Relaxed crystal structures

NdCo2B2 (P21/c), relaxed in r2SCAN:
{"group": "P2_1/c", "cell": {"a": 6.742, "b": 5.75, "c": 6.438, "beta": 92.78}, "sites": [["Nd", "4e", 0.2459, 0.1212, 0.4895], ["Co", "4e", 0.134, 0.6748, 0.3104], ["Co", "4e", 0.382, 0.6043, 0.6118], ["B", "4e", 0.0726, 0.5675, 0.6034], ["B", "4e", 0.4258, 0.6442, 0.3143]]}

VCoB3 (Cmcm), relaxed in r2SCAN:
{"group": "Cmcm", "cell": {"a": 3.283, "b": 16.477, "c": 3.091}, "sites": [["V", "4c", 0, 0.4274, 0.25], ["Co", "4c", 0, 0.2557, 0.25], ["B", "4c", 0, 0.0256, 0.25], ["B", "4c", 0, 0.1292, 0.25], ["B", "4c", 0, 0.8234, 0.25]]}

MoCoB4 (P-6m2), relaxed in r2SCAN:
{"group": "P-6m2", "cell": {"a": 2.898, "c": 7.121}, "sites": [["Mo", "1c", "1/3", "2/3", 0], ["Co", "1f", "2/3", "1/3", 0.5], ["B", "2h", "1/3", "2/3", 0.317], ["B", "2i", "2/3", "1/3", 0.22]]}

CoBeB3 (Pmn21), relaxed in r2SCAN:
{"group": "Pmn2_1", "cell": {"a": 3.096, "b": 5.434, "c": 4.5}, "sites": [["Co", "2a", 0, 0.2445, 0], ["Be", "2a", 0, 0.614, 0.1753], ["B", "2a", 0, 0.5859, 0.7393], ["B", "2a", 0, 0.8855, 0.8405], ["B", "2a", 0, 0.9429, 0.2414]]}

Nb3Co2B6 (C2/m), relaxed in r2SCAN:
{"group": "C2/m", "cell": {"a": 12.329, "b": 3.258, "c": 5.349, "beta": 103.93}, "sites": [["Nb", "2a", 0, 0, 0], ["Nb", "4i", 0.1365, 0, 0.5761], ["Co", "4i", 0.2107, 0, 0.1256], ["B", "4i", 0.5004, 0, 0.3367], ["B", "4i", 0.6306, 0, 0.909], ["B", "4i", 0.6359, 0, 0.2451]]}

Nb2CoB4 (C2/m), relaxed in r2SCAN:
{"group": "C2/m", "cell": {"a": 15.23, "b": 3.274, "c": 5.346, "beta": 99.18}, "sites": [["Nb", "4i", 0.0465, 0, 0.7687], ["Nb", "4i", 0.1629, 0, 0.3226], ["Co", "4i", 0.216, 0, 0.8411], ["B", "4i", 0.5554, 0, 0.4404], ["B", "4i", 0.555, 0, 0.1092], ["B", "4i", 0.6562, 0, 0.9837], ["B", "4i", 0.6601, 0, 0.6518]]}

Nb5Co3B10 (C2/m), relaxed in r2SCAN:
{"group": "C2/m", "cell": {"a": 38.961, "b": 3.27, "c": 5.348, "beta": 94.88}, "sites": [["Nb", "4i", 0.0248, 0, 0.7651], ["Nb", "4i", 0.5896, 0, 0.536], ["Nb", "4i", 0.6351, 0, 0.0635], ["Nb", "4i", 0.6711, 0, 0.5902], ["Nb", "4i", 0.7162, 0, 0.1169], ["Co", "4i", 0.0422, 0, 0.2826], ["Co", "4i", 0.5697, 0, 0.0212], ["Co", "4i", 0.7368, 0, 0.6346], ["B", "4i", 0.519, 0, 0.0985], ["B", "4i", 0.5202, 0, 0.4313], ["B", "4i", 0.0925, 0, 0.2035], ["B", "4i", 0.0915, 0, 0.869], ["B", "4i", 0.1318, 0, 0.3986], ["B", "4i", 0.1318, 0, 0.729], ["B", "4i", 0.1746, 0, 0.9247], ["B", "4i", 0.1744, 0, 0.2556], ["B", "4i", 0.2137, 0, 0.4513], ["B", "4i", 0.2152, 0, 0.7859]]}
